Relaxed point defects in Sr2SeBr2 (P-3m1)

Each is one defect in a periodic cell, named by the atoms that it adds and removes. Nearby atoms may have rearranged, and its site needn't be the most stable one. Unless it was free, the lattice is the bulk crystal's, which may come from another functional.

Zr in place of one Sr atom (Br20Se10Sr19Zr, atomic moments summing to 1.2 μB), relaxed in r2SCAN+rVV10:
50
Lattice="11.2319 -3.8909 0 6.7392 3.8909 -9.6295 4.4928 7.7817 9.6295" pbc="T T T"
Sr 13.53 2.6 -7.841
Sr 8.969 2.653 -7.836
Br 16.03 1.492 -6.489
Br 8.645 5.369 -6.498
Br 11.24 1.358 -6.273
Br 11.231 -1.301 -3.438
Br 4.517 2.64 -3.354
Br 13.545 2.588 -3.357
Br 8.965 2.652 -3.367
Br 17.96 2.589 -3.28
Br 11.199 6.458 -3.337
Br 15.747 6.469 -3.338
Sr 11.231 1.291 -1.858
Sr 2.23 1.314 -1.818
Sr 6.742 1.312 -1.766
Sr 13.476 5.185 -1.755
Sr 11.219 9.084 -1.781
Sr 15.732 1.294 -1.707
Sr 8.965 5.193 -1.708
Sr 17.963 5.182 -1.719
Se 11.257 -3.865 -0.032
Se 4.499 0.019 0.017
Se 9.042 0.004 -0.026
Se 13.393 -0.041 -0.008
Se 11.229 3.864 0.019
Se 8.988 7.801 0.049
Se 13.474 7.795 0.023
Se 17.977 7.796 0.036
Se 6.722 3.869 0.071
Se 15.701 3.881 0.068
Zr 11.204 -1.313 1.313
Sr 9.013 2.535 1.826
Sr 13.424 2.535 1.83
Sr 4.434 2.58 1.832
Sr 11.229 6.488 1.805
Sr 15.712 6.497 1.837
Sr 20.253 6.552 1.797
Sr 6.739 6.482 1.851
Br 11.215 0.915 3.149
Br 6.708 1.289 3.377
Br 9.003 5.148 3.376
Br 4.465 5.175 3.39
Br 13.448 5.152 3.366
Br 18.012 5.225 3.365
Br 11.236 9.093 3.362
Br 13.434 2.582 6.283
Br 6.748 6.47 6.274
Br 11.242 6.497 6.3
Sr 8.995 5.191 7.868
Sr 13.524 5.208 7.872

Zr in place of one Sr atom (Br20Se10Sr19Zr, charge -2, atomic moments summing to 1.2 μB), relaxed in r2SCAN+rVV10:
50
Lattice="11.2319 -3.8909 0 6.7392 3.8909 -9.6295 4.4928 7.7817 9.6295" pbc="T T T"
Sr 13.549 2.623 -7.854
Sr 8.932 2.708 -7.862
Br 16.037 1.505 -6.519
Br 8.656 5.391 -6.479
Br 11.218 1.393 -6.315
Br 11.242 -1.293 -3.555
Br 4.487 2.616 -3.341
Br 9.003 2.608 -3.334
Br 13.496 2.56 -3.33
Br 17.958 2.595 -3.259
Br 11.202 6.48 -3.32
Br 15.739 6.482 -3.321
Sr 11.237 1.152 -1.696
Sr 6.743 1.296 -1.738
Sr 15.715 1.275 -1.689
Sr 2.141 1.377 -1.707
Sr 8.977 5.167 -1.713
Sr 13.467 5.165 -1.743
Sr 17.974 5.2 -1.7
Sr 11.226 9.119 -1.737
Se 4.477 0.016 0.018
Se 8.942 0.013 -0.035
Se 13.52 0.012 -0.005
Se 11.228 3.867 0.022
Se 8.983 7.786 0.043
Se 13.486 7.779 0.031
Se 17.979 7.799 0.038
Se 6.744 3.874 0.06
Se 15.705 3.909 0.063
Zr 11.234 -1.279 1.174
Sr 9.023 2.481 1.784
Sr 13.409 2.484 1.79
Sr 4.406 2.581 1.794
Sr 6.725 6.456 1.809
Sr 11.226 6.476 1.78
Sr 15.728 6.508 1.844
Sr 20.275 6.584 1.781
Br 11.219 0.919 3.162
Br 8.993 5.133 3.349
Br 13.449 5.131 3.332
Br 18.045 5.191 3.331
Br 6.705 1.314 3.397
Br 4.476 5.182 3.405
Br 11.242 9.075 3.367
Br 13.434 2.591 6.292
Br 6.753 6.496 6.3
Br 11.235 6.479 6.292
Sr 8.998 5.218 7.901
Sr 13.595 5.263 7.9
Se 4.487 7.762 9.591

Zr in place of one Sr atom (Br20Se10Sr19Zr, charge -1, atomic moments summing to 1.6 μB), relaxed in r2SCAN+rVV10:
50
Lattice="11.2319 -3.8909 0 6.7392 3.8909 -9.6295 4.4928 7.7817 9.6295" pbc="T T T"
Sr 13.557 2.609 -7.842
Sr 8.954 2.687 -7.846
Br 16.031 1.498 -6.502
Br 8.651 5.376 -6.496
Br 11.231 1.37 -6.304
Br 11.237 -1.293 -3.477
Br 4.496 2.611 -3.347
Br 9.015 2.629 -3.342
Br 13.494 2.577 -3.336
Br 17.962 2.593 -3.274
Br 11.207 6.471 -3.32
Br 15.745 6.472 -3.325
Sr 6.749 1.308 -1.765
Sr 11.224 9.105 -1.767
Sr 11.234 1.203 -1.719
Sr 15.715 1.281 -1.716
Sr 2.179 1.353 -1.727
Sr 8.967 5.182 -1.716
Sr 13.474 5.171 -1.749
Sr 17.968 5.182 -1.71
Se 4.493 0.011 0.014
Se 8.944 0.022 -0.041
Se 13.509 0.013 -0.019
Se 11.226 3.876 0.029
Se 13.478 7.788 0.028
Se 17.973 7.792 0.033
Se 6.735 3.878 0.064
Se 15.709 3.891 0.068
Se 8.988 7.792 0.052
Zr 11.222 -1.289 1.189
Sr 9.012 2.504 1.803
Sr 13.413 2.502 1.808
Sr 4.406 2.578 1.805
Sr 6.738 6.472 1.837
Sr 11.229 6.486 1.802
Sr 15.717 6.5 1.841
Sr 20.273 6.583 1.796
Br 11.211 0.92 3.143
Br 13.45 5.134 3.349
Br 18.027 5.218 3.345
Br 6.694 1.306 3.376
Br 8.999 5.131 3.362
Br 4.471 5.175 3.39
Br 11.244 9.087 3.364
Br 13.429 2.592 6.292
Br 6.755 6.5 6.29
Br 11.242 6.481 6.295
Sr 8.992 5.203 7.88
Sr 13.557 5.236 7.901
Se 4.496 7.752 9.585

Zr in place of one Sr atom (Br20Se10Sr19Zr, charge +1, atomic moments summing to 0.7 μB), relaxed in r2SCAN+rVV10:
50
Lattice="11.2319 -3.8909 0 6.7392 3.8909 -9.6295 4.4928 7.7817 9.6295" pbc="T T T"
Sr 13.505 2.593 -7.863
Sr 8.982 2.634 -7.847
Br 16.063 1.518 -6.546
Br 8.623 5.372 -6.526
Br 11.241 1.371 -6.268
Br 11.24 -1.272 -3.441
Br 13.578 2.585 -3.357
Br 4.532 2.695 -3.373
Br 8.952 2.666 -3.371
Br 17.971 2.588 -3.285
Br 11.203 6.435 -3.344
Br 15.753 6.447 -3.344
Sr 2.271 1.299 -1.921
Sr 11.237 1.335 -1.902
Sr 6.73 1.337 -1.782
Sr 11.211 9.037 -1.788
Sr 15.759 1.321 -1.695
Sr 8.97 5.199 -1.695
Sr 13.483 5.181 -1.75
Sr 17.955 5.169 -1.705
Se 11.233 -3.729 -0.019
Se 9.118 -0.067 -0.018
Se 13.334 -0.084 0.02
Se 4.489 0.023 -0.012
Se 11.23 3.855 0.031
Se 13.466 7.802 0.026
Se 17.989 7.803 0.013
Se 6.725 3.862 0.078
Se 15.701 3.876 0.088
Se 8.992 7.806 0.064
Zr 11.231 -1.299 1.327
Sr 4.46 2.558 1.837
Sr 9.001 2.557 1.83
Sr 13.436 2.573 1.843
Sr 11.23 6.494 1.829
Sr 15.713 6.504 1.845
Sr 20.229 6.531 1.802
Sr 6.738 6.48 1.886
Br 11.216 0.88 3.112
Br 6.726 1.262 3.368
Br 9.008 5.141 3.396
Br 4.446 5.15 3.383
Br 13.453 5.162 3.398
Br 18.007 5.234 3.39
Br 11.239 9.124 3.353
Br 13.439 2.522 6.263
Br 6.714 6.438 6.264
Br 11.194 6.543 6.271
Sr 13.468 5.183 7.714
Sr 8.983 5.171 7.849

Zr in place of one Sr atom (Br38Se19Sr37Zr, charge +2), relaxed in r2SCAN+rVV10:
95
Lattice="2.2464 -11.6726 -9.6295 -8.9856 -7.7817 9.6295 -15.7247 3.8909 0" pbc="T T T"
Sr -6.718 -9.106 -7.868
Sr -0.02 -12.949 -7.848
Sr -11.202 -9.06 -7.828
Sr -2.231 -9.122 -7.834
Br 0.406 -10.151 -6.55
Br -11.638 -6.26 -6.54
Br -4.461 -10.401 -6.282
Br -13.478 -10.295 -6.303
Br -8.979 -10.339 -6.267
Br -6.754 -6.53 -6.262
Br -9.05 -12.954 -3.374
Br -4.397 -12.969 -3.364
Br -17.915 -12.89 -3.365
Br -13.491 -12.933 -3.374
Br -6.727 -9.113 -3.355
Br -2.19 -9.111 -3.387
Br -15.699 -9.032 -3.384
Br -11.25 -9.048 -3.382
Br -9.04 -5.234 -3.416
Br -4.471 -5.21 -3.382
Br 0.048 -5.235 -3.41
Br -11.293 -1.327 -3.405
Br -13.494 -5.192 -3.323
Sr -6.726 -14.187 -1.97
Sr -15.705 -14.26 -1.776
Sr -11.287 -14.22 -1.802
Sr -13.474 -10.354 -1.767
Sr -4.46 -10.359 -1.786
Sr -17.886 -10.326 -1.776
Sr -9 -10.345 -1.788
Sr -11.249 -6.483 -1.753
Sr -6.75 -6.489 -1.823
Sr -2.227 -6.502 -1.804
Sr 0.009 -2.683 -1.813
Sr -9.009 -2.621 -1.839
Sr -4.5 -2.62 -1.812
Sr -15.713 -6.479 -1.726
Sr -13.476 -2.615 -1.741
Se -6.731 -19.172 0.001
Se -8.738 -15.703 0.003
Se -13.429 -15.575 0.009
Se -18.004 -15.542 -0.017
Se -20.447 -11.809 0.018
Se -15.749 -11.688 0.037
Se -11.207 -11.705 0.022
Se -6.733 -11.718 -0.015
Se -17.994 -7.814 0.045
Se -13.481 -7.8 0.039
Se -8.988 -7.776 0.007
Se -4.48 -7.773 -0.013
Se -15.733 -3.879 0.028
Se -11.223 -3.885 0.017
Se -6.749 -3.897 -0.027
Se -2.224 -3.852 -0.004
Se -13.489 0.047 0.016
Se -8.989 -0.007 -0.034
Se -4.442 0.028 -0.043
Zr -6.733 -16.86 1.298
Sr -6.747 -1.309 1.735
Sr -17.968 -13.016 1.826
Sr -13.463 -12.987 1.833
Sr -8.945 -12.958 1.803
Sr -20.251 -9.06 1.823
Sr -11.22 -9.079 1.816
Sr -6.732 -9.052 1.759
Sr -17.975 -5.171 1.821
Sr -13.476 -5.183 1.816
Sr -8.981 -5.179 1.808
Sr -4.492 -5.174 1.776
Sr -15.727 -1.281 1.82
Sr -11.224 -1.289 1.793
Sr -15.724 -9.086 1.851
Br -22.465 -10.846 3.092
Br -11.16 -14.315 3.332
Br -18.035 -10.42 3.343
Br -4.488 -2.549 3.338
Br -13.459 -10.393 3.385
Br -8.941 -10.395 3.356
Br -20.251 -6.489 3.37
Br -15.727 -6.477 3.384
Br -11.227 -6.486 3.394
Br -6.717 -6.481 3.376
Br -17.985 -2.568 3.373
Br -13.469 -2.575 3.361
Br -8.967 -2.564 3.378
Br -15.724 -9.089 6.246
Br -11.186 -9.147 6.243
Br -8.969 -5.172 6.206
Br -13.508 -5.113 6.243
Br -22.501 -5.234 6.253
Br -17.989 -5.163 6.266
Sr -11.276 -6.514 7.634
Sr -22.395 -2.615 7.656
Sr -20.219 -6.512 7.817
Sr -15.738 -6.491 7.806

Zr in place of one Sr atom (Br20Se10Sr19Zr, charge +2), relaxed in HSE06:
50
Lattice="11.2319 -3.8909 0 6.7392 3.8909 -9.6295 4.4928 7.7817 9.6295" pbc="T T T"
Sr 9.002 2.619 -7.831
Sr 13.499 2.564 -7.845
Br 16.137 1.549 -6.551
Br 8.549 5.408 -6.538
Br 11.244 1.363 -6.253
Br 11.233 -1.277 -3.404
Br 4.515 2.728 -3.358
Br 11.205 6.379 -3.355
Br 13.605 2.579 -3.341
Br 17.995 2.594 -3.272
Br 8.921 2.659 -3.343
Br 15.76 6.455 -3.324
Sr 2.294 1.282 -1.955
Sr 11.242 1.377 -1.95
Sr 6.685 1.37 -1.78
Sr 11.207 8.958 -1.822
Sr 15.799 1.352 -1.693
Sr 8.973 5.196 -1.671
Sr 13.496 5.18 -1.743
Sr 17.955 5.17 -1.692
Se 11.23 -3.606 0.015
Se 9.23 -0.132 0.019
Se 13.244 -0.141 0.043
Se 4.488 0.029 0.01
Se 11.233 3.843 0.04
Se 13.458 7.814 0.03
Se 17.998 7.81 0.02
Se 6.72 3.852 0.102
Se 15.697 3.871 0.101
Se 8.995 7.816 0.072
Zr 11.232 -1.297 1.298
Sr 11.229 6.509 1.837
Sr 15.7 6.499 1.847
Sr 20.2 6.52 1.819
Sr 4.484 2.54 1.873
Sr 9.019 2.588 1.856
Sr 13.433 2.599 1.856
Sr 6.736 6.49 1.904
Br 11.224 0.797 3.106
Br 6.764 1.238 3.349
Br 11.236 9.156 3.337
Br 4.428 5.141 3.361
Br 9.012 5.154 3.4
Br 13.442 5.17 3.41
Br 17.987 5.246 3.401
Br 13.459 2.503 6.278
Br 6.693 6.424 6.29
Br 11.176 6.581 6.3
Sr 13.419 5.157 7.656
Sr 8.977 5.169 7.861

Zr in place of one Sr atom (Br20Se10Sr19Zr, charge +1, atomic moments summing to 0.7 μB), relaxed in HSE06:
50
Lattice="11.2319 -3.8909 0 6.7392 3.8909 -9.6295 4.4928 7.7817 9.6295" pbc="T T T"
Sr 8.982 2.638 -7.855
Sr 13.513 2.594 -7.871
Br 16.085 1.529 -6.556
Br 8.605 5.378 -6.537
Br 11.244 1.369 -6.286
Br 11.239 -1.275 -3.426
Br 4.531 2.687 -3.351
Br 8.956 2.658 -3.355
Br 13.565 2.584 -3.34
Br 17.967 2.585 -3.276
Br 11.211 6.443 -3.327
Br 15.749 6.453 -3.329
Sr 2.272 1.298 -1.912
Sr 11.233 1.335 -1.892
Sr 6.737 1.331 -1.779
Sr 11.21 9.041 -1.783
Sr 15.753 1.322 -1.696
Sr 8.971 5.2 -1.7
Sr 13.484 5.182 -1.749
Sr 17.956 5.168 -1.708
Se 11.232 -3.718 -0.018
Se 9.128 -0.071 -0.017
Se 13.324 -0.089 0.02
Se 4.493 0.022 -0.015
Se 11.231 3.859 0.028
Se 13.467 7.802 0.02
Se 17.986 7.799 0.014
Se 6.723 3.861 0.078
Se 15.698 3.876 0.087
Se 8.993 7.807 0.063
Zr 11.234 -1.297 1.329
Sr 9.007 2.548 1.824
Sr 4.451 2.554 1.832
Sr 13.43 2.569 1.84
Sr 11.233 6.494 1.824
Sr 15.71 6.503 1.837
Sr 20.231 6.536 1.8
Sr 6.738 6.484 1.881
Br 11.216 0.856 3.106
Br 11.242 9.125 3.339
Br 6.723 1.264 3.351
Br 4.448 5.15 3.365
Br 9.007 5.137 3.376
Br 13.457 5.162 3.389
Br 18.001 5.24 3.378
Br 13.447 2.534 6.281
Br 6.712 6.442 6.282
Br 11.198 6.538 6.284
Sr 13.465 5.186 7.727
Sr 8.983 5.173 7.852

Zr in place of one Sr atom (Br20Se10Sr19Zr, atomic moments summing to 1.2 μB), relaxed in HSE06:
50
Lattice="11.2319 -3.8909 0 6.7392 3.8909 -9.6295 4.4928 7.7817 9.6295" pbc="T T T"
Sr 13.529 2.604 -7.846
Sr 8.968 2.651 -7.849
Br 16.039 1.497 -6.518
Br 8.638 5.364 -6.516
Br 11.24 1.356 -6.288
Br 11.23 -1.298 -3.426
Br 8.969 2.648 -3.352
Br 4.512 2.632 -3.332
Br 13.536 2.593 -3.342
Br 17.955 2.585 -3.266
Br 11.209 6.465 -3.316
Br 15.741 6.472 -3.32
Sr 11.232 1.293 -1.853
Sr 2.221 1.314 -1.802
Sr 6.749 1.308 -1.763
Sr 11.222 9.092 -1.774
Sr 15.722 1.294 -1.705
Sr 8.968 5.193 -1.71
Sr 13.479 5.183 -1.749
Sr 17.964 5.182 -1.718
Se 11.25 -3.861 -0.022
Se 4.502 0.019 0.011
Se 9.052 0 -0.017
Se 13.388 -0.036 -0.007
Se 11.229 3.865 0.018
Se 8.99 7.797 0.046
Se 13.475 7.791 0.017
Se 17.976 7.796 0.037
Se 6.721 3.871 0.067
Se 15.703 3.881 0.066
Zr 11.214 -1.313 1.317
Sr 9.012 2.532 1.821
Sr 13.422 2.533 1.826
Sr 4.425 2.578 1.822
Sr 6.739 6.485 1.847
Sr 11.234 6.489 1.8
Sr 15.709 6.496 1.83
Sr 20.256 6.548 1.793
Br 11.212 0.909 3.125
Br 6.702 1.292 3.362
Br 9.003 5.148 3.359
Br 4.468 5.172 3.376
Br 13.451 5.151 3.358
Br 18.007 5.23 3.354
Br 11.242 9.093 3.353
Br 13.441 2.588 6.301
Br 6.749 6.473 6.286
Br 11.243 6.491 6.315
Sr 8.993 5.192 7.872
Sr 13.528 5.209 7.88

Zr in place of one Sr atom (Br20Se10Sr19Zr, charge -1, atomic moments summing to 1.6 μB), relaxed in HSE06:
50
Lattice="11.2319 -3.8909 0 6.7392 3.8909 -9.6295 4.4928 7.7817 9.6295" pbc="T T T"
Sr 8.955 2.678 -7.852
Sr 13.55 2.61 -7.846
Br 16.031 1.498 -6.534
Br 8.652 5.372 -6.532
Br 11.231 1.362 -6.311
Br 11.234 -1.294 -3.48
Br 4.49 2.607 -3.331
Br 9.018 2.62 -3.324
Br 13.482 2.582 -3.319
Br 17.968 2.598 -3.261
Br 11.216 6.473 -3.305
Br 15.735 6.475 -3.305
Sr 6.747 1.301 -1.767
Sr 11.226 9.109 -1.766
Sr 11.233 1.194 -1.709
Sr 15.709 1.284 -1.721
Sr 2.167 1.357 -1.717
Sr 8.974 5.175 -1.716
Sr 13.472 5.165 -1.741
Sr 17.972 5.191 -1.707
Se 4.488 0.017 0.015
Se 8.942 0.025 -0.028
Se 13.51 0.016 -0.007
Se 11.229 3.874 0.033
Se 8.99 7.787 0.045
Se 13.476 7.782 0.018
Se 17.972 7.792 0.038
Se 11.233 11.639 -0.032
Se 6.734 3.882 0.053
Se 15.714 3.893 0.06
Zr 11.223 -1.29 1.184
Sr 9.009 2.507 1.8
Sr 13.419 2.506 1.809
Sr 4.41 2.581 1.802
Sr 6.737 6.474 1.829
Sr 11.233 6.485 1.798
Sr 15.714 6.5 1.83
Sr 20.271 6.576 1.796
Br 11.21 0.919 3.111
Br 13.455 5.14 3.345
Br 18.015 5.218 3.334
Br 6.694 1.305 3.368
Br 8.997 5.137 3.351
Br 4.478 5.178 3.385
Br 11.245 9.084 3.359
Br 13.437 2.601 6.308
Br 6.759 6.502 6.305
Br 11.245 6.473 6.305
Sr 8.995 5.207 7.887
Sr 13.563 5.243 7.914

Zr in place of one Sr atom (Br20Se10Sr19Zr, charge -2, atomic moments summing to 1.2 μB), relaxed in HSE06:
50
Lattice="11.2319 -3.8909 0 6.7392 3.8909 -9.6295 4.4928 7.7817 9.6295" pbc="T T T"
Sr 13.548 2.625 -7.861
Sr 8.931 2.703 -7.871
Br 16.036 1.503 -6.548
Br 8.659 5.385 -6.511
Br 11.219 1.383 -6.327
Br 11.238 -1.295 -3.583
Br 4.484 2.609 -3.316
Br 9.01 2.6 -3.313
Br 13.483 2.567 -3.306
Br 11.213 6.483 -3.298
Br 15.731 6.484 -3.299
Br 17.961 2.598 -3.242
Sr 11.236 1.129 -1.685
Sr 6.748 1.29 -1.735
Sr 15.708 1.278 -1.69
Sr 2.118 1.389 -1.697
Sr 8.982 5.162 -1.713
Sr 13.469 5.162 -1.734
Sr 17.975 5.205 -1.698
Sr 11.228 9.126 -1.731
Se 4.474 0.019 0.012
Se 8.94 0.015 -0.026
Se 13.523 0.015 0.002
Se 11.23 3.869 0.021
Se 8.983 7.781 0.037
Se 13.485 7.773 0.023
Se 17.978 7.795 0.04
Se 6.744 3.878 0.054
Se 15.709 3.912 0.059
Zr 11.236 -1.276 1.173
Sr 9.023 2.477 1.775
Sr 13.413 2.483 1.787
Sr 4.404 2.584 1.786
Sr 6.722 6.459 1.803
Sr 11.23 6.477 1.777
Sr 15.722 6.506 1.834
Sr 20.277 6.58 1.778
Br 11.219 0.919 3.137
Br 8.992 5.135 3.328
Br 13.453 5.134 3.327
Br 18.033 5.196 3.318
Br 6.702 1.317 3.384
Br 4.483 5.184 3.398
Br 11.243 9.074 3.362
Br 13.439 2.601 6.316
Br 6.756 6.501 6.322
Br 11.236 6.469 6.308
Sr 8.998 5.219 7.909
Sr 13.612 5.277 7.913
Se 4.485 7.759 9.601
